Relaxed structures: Cmcm DyCl3(001) on Fd-3m Ge(100)

3 cells of DyCl3(001) on 4 of Ge(100), with [3-10] along [011]; the film is strained by −0.1% and −4.1% in the plane and +0.9% along its normal. The learned potential PET-MAD placed the film on the substrate, for up to three pairs of terminations. DFT then relaxed up to 6 Å on each side of the interface, with the rest of the substrate held and the rest of the film rigid, and the same atoms of each slab alone.

The interface (45 Cl, 15 Dy, 64 Ge and 8 H atoms), relaxed in r2SCAN+rVV10:
132
Lattice="8.0016 0 0 0 8.0016 0 0 0 57.6" pbc="T T F"
H 1.194 2.016 6.539
H 2.812 2.007 6.544
H 5.195 2.016 6.539
H 6.813 2.007 6.544
H 1.194 6.016 6.539
H 2.812 6.008 6.544
H 5.195 6.016 6.539
H 6.813 6.008 6.544
Ge 0.005 2.009 7.484
Ge 4.006 2.009 7.484
Ge 0.005 6.01 7.484
Ge 4.006 6.01 7.484
Ge 0.003 0.008 8.861
Ge 4.004 0.008 8.861
Ge 0.003 4.009 8.861
Ge 4.004 4.009 8.861
Ge 2.004 0.005 10.27
Ge 6.004 0.005 10.27
Ge 2.004 4.005 10.27
Ge 6.004 4.005 10.27
Ge 2.001 2.005 11.691
Ge 6.002 2.005 11.691
Ge 2.001 6.005 11.691
Ge 6.002 6.005 11.691
Ge 0 2 13.108
Ge 4.001 2 13.108
Ge 0 6.001 13.108
Ge 4.001 6.001 13.108
Ge 0 0 14.522
Ge 4.001 0 14.522
Ge 0 4.001 14.522
Ge 4.001 4.001 14.522
Ge 2 0 15.937
Ge 6.001 0 15.937
Ge 2 4.001 15.937
Ge 6.001 4.001 15.937
Ge 2 2 17.351
Ge 6.001 2 17.351
Ge 2 6.001 17.351
Ge 6.001 6.001 17.351
Ge 0 2 18.766
Ge 4.001 2 18.766
Ge 0 6.001 18.766
Ge 4.001 6.001 18.766
Ge 0 0 20.18
Ge 4.001 0 20.18
Ge 0 4.001 20.18
Ge 4.001 4.001 20.18
Ge 2 0 21.595
Ge 6.001 0 21.595
Ge 2 4.001 21.595
Ge 6.001 4.001 21.595
Ge 2 2 23.009
Ge 6.001 2 23.009
Ge 2 6.001 23.009
Ge 6.001 6.001 23.009
Ge 3.999 1.993 24.389
Ge 4.002 6.022 24.374
Ge 7.992 1.981 24.495
Ge 0.015 6.007 24.496
Ge 3.998 4.021 25.743
Ge 4.041 7.995 25.811
Ge 0.016 3.992 25.935
Ge 0.011 7.992 25.999
Ge 5.934 4.107 27.247
Ge 2.069 3.898 27.316
Ge 2.095 0.152 27.352
Ge 5.953 7.818 27.419
Ge 5.128 2.006 28.212
Ge 2.953 6.005 28.163
Ge 2.688 2.065 28.893
Ge 5.36 5.85 28.939
Cl 5.838 2.315 30.6
Cl 0.315 5.213 30.601
Cl 2.969 7.485 30.817
Cl 3.49 4.41 31.943
Cl 0.865 1.768 32.098
Dy 3.518 1.772 32.13
Dy 6.134 4.63 32.096
Cl 6.205 7.277 32.186
Dy 0.865 7.135 32.395
Cl 5.693 2.388 33.705
Cl 0.32 4.93 33.803
Cl 3.059 7.662 33.886
Cl 7.983 0.032 34.913
Cl 2.678 2.692 34.871
Cl 5.318 5.364 34.876
Dy 2.204 0.481 36.464
Cl 4.846 0.511 36.463
Dy 4.871 3.149 36.464
Cl 7.513 3.178 36.463
Cl 2.178 5.845 36.463
Dy 7.539 5.816 36.464
Cl 7.993 0.037 38.031
Cl 2.658 2.704 38.031
Cl 5.325 5.371 38.031
Cl 5.674 2.35 39.167
Cl 0.34 5.017 39.167
Cl 3.007 7.684 39.167
Cl 0.82 1.872 40.736
Dy 3.463 1.9 40.735
Cl 3.487 4.539 40.736
Dy 6.13 4.567 40.735
Dy 0.796 7.234 40.735
Cl 6.154 7.206 40.736
Cl 5.676 2.347 42.3
Cl 0.342 5.015 42.3
Cl 3.009 7.682 42.3
Cl 7.993 0.036 43.438
Cl 2.658 2.703 43.438
Cl 5.326 5.37 43.438
Dy 2.204 0.481 45.005
Cl 4.846 0.511 45.004
Dy 4.871 3.149 45.005
Cl 7.513 3.178 45.004
Cl 2.178 5.845 45.004
Dy 7.539 5.816 45.005
Cl 7.997 0.024 46.589
Cl 2.663 2.691 46.589
Cl 5.33 5.359 46.589
Cl 5.697 2.318 47.704
Cl 0.362 4.986 47.704
Cl 3.029 7.653 47.704
Dy 3.501 1.845 49.266
Dy 6.169 4.512 49.266
Dy 0.834 7.179 49.266
Cl 0.815 1.864 49.401
Cl 3.483 4.531 49.401
Cl 6.15 7.198 49.401
Cl 5.492 2.521 50.952
Cl 0.158 5.188 50.952
Cl 2.825 7.856 50.952

The strained slab of Cmcm DyCl3(001) alone (45 Cl and 15 Dy atoms), relaxed in r2SCAN+rVV10:
60
Lattice="8.0016 0 0 0 8.0016 0 0 0 33.6" pbc="T T F"
Cl 5.518 2.534 6.622
Cl 0.182 5.201 6.622
Cl 2.852 7.867 6.622
Cl 0.838 1.878 8.161
Cl 3.503 4.546 8.164
Cl 6.173 7.215 8.162
Dy 3.529 1.855 8.3
Dy 6.195 4.524 8.3
Dy 0.862 7.189 8.3
Cl 5.724 2.329 9.859
Cl 0.388 4.995 9.859
Cl 3.057 7.662 9.859
Cl 0.02 0.029 10.951
Cl 2.687 2.696 10.951
Cl 5.353 5.364 10.951
Dy 2.232 0.482 12.532
Cl 4.873 0.511 12.531
Dy 4.899 3.149 12.532
Cl 7.541 3.179 12.531
Cl 2.206 5.846 12.531
Dy 7.566 5.817 12.532
Cl 0.019 0.037 14.098
Cl 2.686 2.705 14.098
Cl 5.353 5.372 14.098
Cl 5.702 2.35 15.235
Cl 0.367 5.018 15.235
Cl 3.035 7.685 15.235
Cl 0.848 1.873 16.804
Dy 3.491 1.901 16.803
Cl 3.515 4.54 16.804
Dy 6.158 4.568 16.803
Dy 0.824 7.235 16.803
Cl 6.182 7.207 16.804
Cl 5.704 2.348 18.368
Cl 0.37 5.015 18.368
Cl 3.037 7.683 18.368
Cl 0.019 0.037 19.506
Cl 2.686 2.704 19.506
Cl 5.353 5.371 19.506
Dy 2.232 0.482 21.072
Cl 4.873 0.511 21.071
Dy 4.899 3.149 21.072
Cl 7.541 3.179 21.071
Cl 2.206 5.846 21.071
Dy 7.566 5.817 21.072
Cl 0.023 0.025 22.657
Cl 2.691 2.692 22.657
Cl 5.358 5.359 22.657
Cl 5.724 2.319 23.772
Cl 0.39 4.986 23.772
Cl 3.057 7.654 23.772
Dy 3.529 1.845 25.334
Dy 6.196 4.513 25.334
Dy 0.862 7.18 25.334
Cl 0.843 1.865 25.469
Cl 3.51 4.532 25.469
Cl 6.178 7.199 25.469
Cl 5.52 2.522 27.02
Cl 0.186 5.189 27.02
Cl 2.853 7.856 27.02
